Relaxed surfaces of Na2Mn8Ca6Si15BH3O45 (P1)

Miller indices refer to the conventional cell with roughly a = 9.9 Å, b = 10.6 Å, c = 10.6 Å, alpha = 59.7°, beta = 105.2°, gamma = 97.8°. A slab's termination, or an adsorbate's site, needn't be the most stable one. Unless it was free, the lattice is the bulk crystal's, which may come from another functional.

A (1-10) slab (2 B, 12 Ca, 6 H, 16 Mn, 4 Na, 90 O and 30 Si atoms), relaxed in r2SCAN+U with the first 62 atoms held:
160
Lattice="10.5954 0 0 2.7344 13.1275 0 0 0 27.8968" pbc="T T F"
O 6.046 4.668 11.513
O 9.97 11.196 11.608
O 8.72 4.474 11.688
O 12.607 11.055 11.678
O 3.425 4.415 11.77
O 7.381 11.026 11.837
Ca 9.138 8.866 11.93
Ca 5.101 2.325 11.991
Na 10.286 2.529 12.042
Ca 3.877 8.845 11.981
O 9.993 6.725 12.442
H 0.577 0.05 12.453
O 5.952 0.216 12.501
O 4.663 6.732 12.55
Si 1.987 4.37 12.637
Si 7.317 4.429 12.596
Si 11.235 10.965 12.654
B 6.369 10.914 12.861
O 5.758 9.714 12.986
O 7.049 2.947 13.108
O 1.7 2.911 13.184
O 11.042 9.476 13.165
Mn 2.499 0.992 13.349
Mn 7.835 1.01 13.251
Mn 11.826 7.531 13.304
Mn 6.478 7.602 13.314
O 6.075 12.016 13.631
O 1.994 5.547 13.736
O 7.355 5.599 13.687
O 11.347 12.113 13.77
O 4.283 1.774 14.131
O 8.329 8.346 14.127
O 3.05 8.363 14.145
O 9.635 1.745 14.174
Mn 9.177 6.347 14.346
Mn 7.882 12.951 14.508
O 4.538 4.384 14.64
Mn 3.89 6.348 14.622
O 8.637 10.981 14.68
Mn 13.084 12.922 14.73
O 9.857 4.432 14.792
O 3.271 10.979 14.799
Si 4.309 2.945 15.237
Si 8.336 9.52 15.231
O 1.64 0.615 15.316
O 6.957 0.662 15.348
Si 9.599 2.925 15.254
O 5.713 7.23 15.319
Si 3.04 9.48 15.296
O 10.867 7.12 15.406
Na 6.428 4.983 15.737
Ca 5.292 11.536 15.795
Ca 1.258 4.985 15.857
Ca 10.425 11.664 15.978
O 2.878 2.894 16.124
O 6.888 9.516 16.052
O 8.204 2.908 16.157
O 12.225 9.369 16.189
O 9.571 9.252 16.328
O 5.508 2.662 16.373
O 10.846 2.683 16.376
O 4.29 9.223 16.402
O 0.525 1.277 7.546
O 4.5 7.916 7.543
O 9.731 7.87 7.504
O 5.803 1.289 7.568
Mn 4.025 12.645 7.832
O 11.212 4.084 8.013
Mn 10.544 6.124 7.965
O 9.725 10.629 8.005
Mn 5.184 6.1 8.076
O 4.572 10.693 8.116
Mn 9.339 12.65 8.062
O 5.849 4.048 8.159
Si 10.993 2.552 8.496
Si 4.353 9.127 8.541
Si 9.629 9.103 8.488
Si 5.707 2.487 8.589
O 1.682 6.766 8.85
O 8.374 0.132 8.861
O 6.942 6.703 8.896
O 2.877 0.068 8.973
O 9.539 2.546 9.328
Ca 7.755 4.632 9.398
O 2.932 9.124 9.424
O 8.191 9.08 9.414
Na 11.522 11.137 9.417
Ca 6.588 11.158 9.381
O 4.291 2.403 9.515
Ca 2.368 4.719 9.48
O 1.662 2.385 9.64
O 6.973 2.32 9.747
O 10.853 8.911 9.687
O 5.593 8.952 9.734
Si 8.406 1.397 9.825
O 9.662 5.896 9.835
Si 1.695 8.048 9.808
Si 6.992 7.987 9.838
Si 2.995 1.4 9.861
O 4.292 5.946 9.946
O 8.335 12.463 9.938
H 2.949 12.808 10.038
O 8.75 1.03 11.349
Si 9.973 5.542 11.344
H 4.431 11.398 11.286
O 3.169 1.079 11.42
Si 4.631 5.555 11.447
O 1.988 7.722 11.353
O 7.276 7.668 11.376
Si 3.16 12.171 11.358
O 11.41 4.701 11.471
Si 8.599 12.124 11.465
Si 1.666 1.775 16.44
Si 6.95 1.818 16.461
Si 10.941 8.326 16.457
Si 5.737 8.35 16.457
O 7.092 12.764 16.487
O 3 6.173 16.621
H 8.063 6.48 16.648
O 12.292 12.811 16.622
H 9.64 5.151 17.782
O 1.973 1.358 17.936
O 6.099 7.901 17.938
O 7.261 1.43 17.976
Si 8.357 5.88 17.98
O 11.213 7.909 17.965
Si 7.325 12.416 18.034
Si 3.22 5.852 18.18
O 3.375 11.503 18.224
O 8.731 11.489 18.167
Si 12.573 12.421 18.152
O 4.601 4.91 18.327
Ca 3.916 2.602 18.417
Ca 9.206 2.601 18.444
O 7.283 4.751 18.42
O 6.067 11.373 18.414
Ca 2.598 9.205 18.457
Na 7.72 9.43 18.492
O 11.388 11.287 18.518
O 2.055 4.739 18.632
O 4.633 0.559 19.003
H 8.536 6.982 18.969
O 9.89 0.576 19.111
O 3.302 7.161 19.106
Si 4.668 11.339 19.348
Si 5.879 4.731 19.411
Si 9.919 11.201 19.377
B 11.485 4.625 19.503
O 11.04 3.323 19.661
Mn 1.112 1.224 19.814
Mn 10.416 7.649 19.772
Mn 5.15 7.78 19.79
O 9.762 9.633 19.789
O 4.475 9.785 19.781
Mn 6.401 1.102 19.851
O 5.748 3.187 19.861
O 10.883 5.735 19.982
O 5.935 6.005 20.347
O 4.568 12.566 20.341
O 9.804 12.415 20.387

A (110) slab (2 B, 12 Ca, 6 H, 16 Mn, 4 Na, 90 O and 30 Si atoms), relaxed in r2SCAN+U with the first 61 atoms held:
160
Lattice="10.5954 0 0 -2.6057 13.2504 0 0 0 27.9362" pbc="T T F"
O 0.753 2.484 11.608
O 2.041 8.961 11.589
O 7.267 9.118 11.626
O 8.674 2.649 11.811
O 3.438 2.692 11.838
O 4.63 9.181 11.77
Ca -0.048 4.982 11.902
Ca 1.28 11.545 11.91
Na 6.45 11.665 11.915
Ca 5.084 4.793 12.02
H -0.9 9.486 11.98
O 0.735 7.119 12.488
O 4.621 0.385 12.578
O 9.983 0.431 12.632
O 6.006 6.976 12.579
Si 7.267 2.648 12.693
Si 2.007 2.769 12.692
Si 3.259 9.277 12.703
Si 8.424 9.369 12.744
O 6.953 4.114 13.224
O 1.737 4.252 13.185
O 3.017 10.781 13.164
Mn 7.744 5.977 13.339
Mn 3.912 12.711 13.334
Mn -1.397 12.986 13.347
Mn 2.542 6.197 13.378
H 8.238 10.661 13.452
H 8.567 8.238 13.707
O 7.29 1.51 13.82
O 2.025 1.618 13.819
O 3.346 8.182 13.871
O -0.966 5.351 14.129
O 0.294 11.889 14.066
O 4.351 5.316 14.174
O 5.735 11.97 14.179
Mn 3.858 0.717 14.581
Mn -0.107 7.296 14.604
Mn 5.229 7.393 14.626
Mn 9.106 0.704 14.651
O 9.917 2.688 14.719
O 0.551 9.261 14.705
O 6.11 9.327 14.681
O 4.629 2.666 14.777
Si 9.647 4.163 15.232
Si 0.363 10.759 15.209
Si 5.755 10.771 15.239
Si 4.342 4.15 15.278
O 7.029 6.435 15.314
O 1.678 6.476 15.346
O -2.245 13.105 15.354
O 3.072 13.086 15.37
Ca 1.17 2.023 15.983
Ca 6.505 1.973 15.959
Ca 2.495 8.586 16.002
O 2.902 4.193 16.121
O 8.24 4.189 16.142
O 4.312 10.789 16.117
O -1.003 10.861 16.149
Na 7.68 8.525 16.204
O 1.651 10.995 16.273
O 0.272 4.43 16.365
O 5.85 5.758 7.609
O 1.745 12.356 7.621
O 0.467 5.828 7.71
O 7.138 12.399 7.654
Mn 5.08 0.92 8.12
Mn -0.063 0.959 8.145
O 0.472 3.019 8.142
Mn 6.565 7.551 8.078
O 7.185 9.586 8.135
O 5.845 2.987 8.196
O 1.846 9.583 8.181
Mn 1.168 7.588 8.265
Si 0.399 4.54 8.634
Si 5.705 4.545 8.611
Si 1.649 11.136 8.608
Si 6.968 11.138 8.585
O 6.883 0.277 8.874
O 1.602 0.253 9.032
O 2.966 6.978 8.992
O 8.315 6.957 8.984
O 5.489 11.143 9.414
Na 2.354 2.347 9.468
Ca 7.657 2.3 9.493
Ca -1.554 9.014 9.499
Ca 3.758 9.046 9.459
O 9.608 4.634 9.624
O 4.326 4.666 9.565
O 0.238 11.132 9.554
O 6.973 4.705 9.784
O 1.646 4.751 9.811
O 2.9 11.327 9.787
O 8.208 11.253 9.786
Si 3.042 5.669 9.908
Si 8.337 5.668 9.926
Si -1.013 12.211 9.922
Si 4.321 12.268 9.854
O 4.283 1.069 9.999
O 9.6 1.153 10.013
O 5.673 7.768 9.959
O 0.334 7.949 10.27
B 1.003 7.969 11.435
O 4.548 12.66 11.385
Si 4.602 1.545 11.454
Si 9.943 1.58 11.497
O 3.292 6.035 11.46
O 8.552 6.038 11.485
Si 5.89 8.148 11.472
O -0.789 12.389 11.517
O 6.052 2.39 11.568
O 5.583 4.407 16.413
Si 1.71 5.31 16.448
Si 6.997 5.288 16.431
O 6.912 11.131 16.435
Si 3.064 11.868 16.397
Si -2.231 11.953 16.458
O 3.06 0.791 16.592
O -0.964 7.407 16.579
O 4.476 7.586 16.661
O 8.377 1.041 16.785
O 1.937 5.779 17.944
O 3.337 12.249 17.948
B 8.99 1.08 17.988
O 7.296 5.572 18.001
O -1.931 12.392 17.964
Si 3.167 1.098 18.143
Si -0.689 7.832 18.084
O 9.948 2.145 18.223
Na 4.009 4.865 18.239
Si 4.686 7.963 18.198
O 0.755 8.703 18.172
Ca 9.409 4.595 18.261
Ca 5.471 11.382 18.288
O 4.592 1.989 18.443
O 6.06 8.96 18.365
Ca -0.202 10.967 18.436
O 1.959 2.168 18.48
O 8.785 9.049 18.517
O 3.384 8.949 18.568
O 8.741 0.176 18.975
O -0.713 6.616 19.13
O 0.644 13.068 19.122
H 6.955 2.431 19.221
O 4.85 6.72 19.194
Si 0.576 2.35 19.404
Si 1.939 8.854 19.4
Si 7.374 9.23 19.434
Si 5.617 2.014 19.702
Mn 6.762 6.482 19.686
Mn 2.337 12.171 19.656
O 0.421 3.913 19.779
Mn 1.135 5.889 19.838
O 7.204 10.779 19.813
O 1.608 10.37 19.896
Mn 7.845 12.726 19.887
H 5.774 0.658 20.365
O 1.848 7.647 20.403
O 0.502 1.218 20.506
O 7.338 8.108 20.549
H 5.151 2.933 20.771

A (010) slab (2 B, 12 Ca, 6 H, 16 Mn, 4 Na, 90 O and 30 Si atoms, net moment 0.1 μB), relaxed in r2SCAN+U with the first 87 atoms held:
160
Lattice="9.9103 0 0 2.8093 10.2162 0 0 0 33.2497" pbc="T T F"
O 8.891 1.041 12.031
O 1.891 1.853 12.064
O 4.587 3.606 12.115
O 7.492 4.424 12.101
O 10.245 6.173 12.059
O 6.088 8.758 12.202
O 9.041 9.577 12.168
Ca 6.605 6.52 12.534
Ca 5.455 1.513 12.578
O 9.683 3.523 13.447
Mn 0.423 1.443 13.51
Si 8.136 3.968 13.477
Si 4.018 4.074 13.524
O 2.467 4.508 13.54
Mn 1.897 6.585 13.469
O 11.173 8.642 13.52
O 3.89 9.591 13.541
Si 9.636 9.089 13.56
Si 5.438 9.177 13.598
O 4.948 5.321 14.119
O 7.245 2.728 14.152
O 8.679 7.893 14.201
O 3.522 0.177 14.319
O 4.238 2.734 14.501
O 7.951 5.319 14.462
O 6.56 0.205 14.562
O 5.667 7.817 14.574
Mn 10.908 4.033 15.082
O 10.43 6.054 15.125
Si 8.899 6.515 15.148
O 9.039 1.008 15.196
Si 7.489 1.441 15.218
Si 4.716 6.582 15.225
O 3.179 7.025 15.173
Si 3.325 1.568 15.255
O 1.795 2.061 15.312
Mn 2.584 9.079 15.28
Na 6.42 4.117 16.064
Ca 7.619 9.165 16.168
O 8.28 6.962 16.543
O 3.993 1.189 16.649
O 6.915 1.897 16.624
H 2.953 4.491 16.6
O 5.266 6.062 16.622
O 9.693 3.662 16.731
O 10.969 8.827 16.654
O 4.062 9.601 16.727
Na 11.616 6.689 17.03
Ca 10.259 1.435 17.116
Si 3.341 4.192 18.002
Mn 6.82 6.549 17.989
O 6.266 8.654 17.997
Mn 5.478 1.463 18.071
H 4.735 3.661 18.077
Si 9.022 4.113 18.107
O 7.47 4.503 18.145
Si 4.748 9.162 18.095
Si 10.427 9.214 18.081
O 8.881 9.665 18.093
H 2.417 3.127 18.477
O 8.554 0.224 18.755
O 9.983 5.297 18.771
O 3.835 7.991 18.84
O 3.085 5.462 18.988
O 1.748 0.261 19.122
O 9.272 2.752 19.084
O 10.671 7.903 19.096
O 3.98 1.002 19.732
Si 9.762 6.66 19.739
O 8.211 7.077 19.742
Mn 7.546 9.136 19.717
Si 8.315 1.556 19.764
O 6.757 2.002 19.751
O 5.552 6.091 19.764
Si 4.039 6.624 19.754
B 2.622 1.071 19.939
Mn 6.295 4.085 19.896
Ca 1.255 4.031 20.737
Ca 2.65 9.18 20.685
O 2.032 1.867 20.86
O 8.939 1.104 21.149
O 10.395 6.188 21.122
O 3.395 7.001 21.154
O 6.09 8.753 21.205
O 8.996 9.572 21.191
O 4.782 3.689 21.292
O 7.736 4.509 21.258
Na 1.192 2.686 7.357
O 9.541 4.171 7.519
H 0.688 0.446 7.597
O 2.622 4.45 7.683
Ca 10.969 6.049 7.691
O 10.8 8.337 7.687
H 5.667 9.723 7.952
H 3.669 8.445 8.546
Si 4.288 9.784 8.509
O 4.758 3.302 8.977
Si 3.279 3.923 9.031
Si 8.879 4.177 8.96
Si 10.315 9.116 8.979
O 8.793 9.703 9.016
Mn 5.404 1.407 9.133
O 7.352 4.645 9.064
Mn 6.639 6.526 9.17
O 8.492 0.137 9.582
O 2.283 2.677 9.602
O 9.833 5.39 9.689
O 9.14 2.785 9.873
O 1.524 0.177 10.03
O 3.055 5.109 10.186
O 10.498 7.963 10.191
O 4.013 0.91 10.645
Si 8.332 1.486 10.586
O 6.763 1.912 10.627
Mn 6.062 3.967 10.622
O 5.238 6.039 10.606
Si 2.472 1.401 10.666
Si 9.612 6.691 10.724
O 8.029 7.083 10.68
Mn 7.588 9.14 10.798
B 3.873 6.059 10.865
Ca 1.155 4.052 11.604
Ca 2.555 9.079 11.63
O 3.304 6.911 11.731
Ca 5.346 1.464 21.694
Ca 6.932 6.66 21.74
O 11.164 8.668 22.547
Mn 0.546 1.501 22.596
O 9.828 3.508 22.595
Si 8.266 3.946 22.644
O 2.595 4.578 22.587
Mn 1.912 6.629 22.6
Si 9.589 9.077 22.593
Si 5.552 9.293 22.613
O 3.979 9.722 22.574
Si 4.16 4.181 22.662
O 3.594 0.418 23.077
O 7.344 2.673 23.125
O 8.756 7.727 23.103
O 5.046 5.475 23.188
O 6.598 0.171 23.62
O 4.361 2.915 23.749
O 8.049 5.196 23.745
O 5.724 8 23.66
O 1.87 2.171 24.111
O 10.531 5.977 24.109
O 3.241 7.277 24.14
Mn 2.592 9.185 24.109
O 9.074 0.856 24.188
Mn 1.256 4.069 24.151
Si 7.552 1.406 24.27
Si 3.385 1.59 24.31
Si 9.004 6.537 24.302
Si 4.772 6.757 24.296
Ca 6.223 4.127 25.271
O 7.046 2.086 25.59
O 5.263 6.127 25.643
O 3.843 0.99 25.658
O 8.513 7.068 25.669
Na 7.538 9.123 25.852

A (001) slab (2 B, 12 Ca, 6 H, 16 Mn, 4 Na, 90 O and 30 Si atoms, net moment 0.4 μB), relaxed in r2SCAN+U with the first 87 atoms held:
160
Lattice="9.9103 0 0 1.5035 10.4467 0 0 0 33.432" pbc="T T F"
O 1.676 1.517 12.012
O 4.763 4.777 11.986
Si 7.395 1.243 12.443
Si 3.213 1.344 12.423
Mn 6.042 6.511 12.414
O 6.776 2.679 12.742
O 8.927 0.997 12.833
O 7.492 8.009 12.761
Ca 1.147 7.375 12.853
O 2.332 5.183 12.978
O 4.948 10.207 12.975
O 6.448 0.058 13.146
Na 10.113 2.968 13.219
O 9.168 5.364 13.181
O 2.467 9.303 13.397
O 4.587 7.617 13.48
O 3.762 2.303 13.564
Mn 5.316 3.732 13.814
Si 8.136 8.981 13.836
Si 4.018 9.074 13.767
O 6.707 5.518 14.218
O 9.683 8.736 14.209
Si 2.535 5.305 14.619
Si 8.258 5.31 14.58
Mn 10.908 10.41 14.57
H 1.449 1.511 14.92
Na 4.916 0.859 14.981
O 1.891 6.709 14.98
O 4.049 5.052 15.087
O 7.245 8.957 15.248
O 8.479 3.796 15.289
O 1.581 4.066 15.251
O 4.238 9.264 15.415
Ca 5.455 6.99 15.529
O 8.19 1.215 15.706
O 5.967 2.861 15.671
O 8.891 6.281 15.671
Si 1.838 2.583 15.871
Si 7.518 2.635 15.991
Mn 10.334 7.766 16.05
H 3.231 2.386 16.37
O 1.795 9.638 16.4
Si 3.325 9.346 16.8
Mn 4.792 4.179 16.898
Si 7.489 9.252 16.893
H 0.914 2.472 17.032
O 5.411 0.252 17.189
O 6.232 5.572 17.2
O 9.039 9.018 17.259
Ca 9.662 4.883 17.359
O 3.522 7.846 17.549
O 6.56 8.071 17.645
O 7.768 2.814 17.657
Ca 8.756 0.453 17.833
O 3.993 10.373 17.817
O 3.279 5.198 17.93
O 1.081 6.774 17.864
Mn 3.975 1.298 18.28
Si 6.826 6.543 18.311
Si 2.629 6.619 18.253
O 5.254 3.025 18.638
O 8.364 6.288 18.68
Si 6.812 2.817 19.033
Mn 9.685 8.035 19.167
O 10.439 3.924 19.303
O 11.163 9.551 19.426
O 2.477 2.516 19.5
B 1.118 2.73 19.541
Ca 4.809 8.85 19.53
O 7.05 1.283 19.695
O 5.869 6.511 19.667
O 0.244 1.62 19.844
O 2.857 6.798 19.917
O 4.568 0.325 20.043
Ca 3.796 4.385 20.041
O 7.435 3.799 20.109
O 8.16 9.106 20.063
Si 6.115 0.092 20.43
Mn 8.998 5.23 20.445
Si 0.435 0.078 20.482
O 10.28 6.93 20.902
O 3.457 10.189 20.876
Mn 3.233 1.477 21.304
Si 6.089 6.656 21.333
Si 1.907 6.756 21.313
O 5.47 8.091 21.632
O 4.683 2.975 21.651
O 2.974 4.894 7.686
Ca 0.973 5.646 7.922
Mn 7.84 9.466 8.07
O 7.958 0.124 8.312
O 10.341 3.519 8.509
O 8.461 5.322 8.626
O 10.666 7.752 8.707
Ca 2.106 9.744 8.732
O 4.876 0.042 8.935
O 2.334 1.002 8.927
O 4.342 2.726 8.863
Si 3.85 4.333 8.855
O 7.794 2.73 9.107
Si 8.946 3.904 9.17
O 5.235 5.058 9.191
Si 3.86 1.214 9.32
Mn 6.744 6.413 9.373
Si 8.145 1.152 9.514
O 8.137 8.132 9.636
O 9.682 1.052 9.965
Mn 1.354 2.459 10.041
Si 9.733 7.896 10.024
O 2.83 4.323 10.308
O 3.361 9.028 10.412
Ca 6.018 3.387 10.65
O 5.324 7.654 10.604
B 3.965 7.858 10.691
O 7.12 0.965 10.805
O 9.346 3.933 10.857
O 4.117 1.334 11.013
O 9.82 6.487 10.952
O 3.108 6.801 11.143
O 10.329 8.948 11.072
Ca 6.695 9.479 11.131
O 7.31 5.428 11.177
Si 3.292 5.247 11.61
Si 8.851 5.333 11.561
Mn 1.927 10.29 11.633
Ca 8.356 2.352 21.698
O 7.629 6.435 21.73
O 2.128 5.164 21.759
O 9.425 0.191 21.859
O 5.186 5.451 22.005
O 6.314 0.372 22.07
Na 8.964 8.415 22.156
O 1.753 2.587 22.254
O 9.575 4.278 22.3
O 2.462 7.716 22.446
Si 1.257 4.066 22.7
Si 5.268 3.95 22.788
Mn 3.877 9.133 22.89
O 3.782 0.313 23.028
O 6.88 3.653 23.112
Si 5.333 0.119 23.403
Mn 8.171 5.304 23.39
Si 9.632 0.244 23.53
O 7.174 8.992 23.836
O 8.832 1.596 23.908
O 1.236 0.137 23.986
O 10.241 9.39 24.038
O 4.436 3.895 24.136
Na 3.294 5.939 24.136
H 9.935 6.893 24.14
O 1.56 4.249 24.248
Ca 2.796 2.241 24.291
Si 6.273 7.731 24.27
O 4.743 7.901 24.467
O 5.681 1.053 24.644
Mn 7.133 2.296 24.614
O 7.106 6.459 24.615
Si 10.433 8.051 24.949
H 1.927 7.797 25.341
H 9.596 8.149 26.167
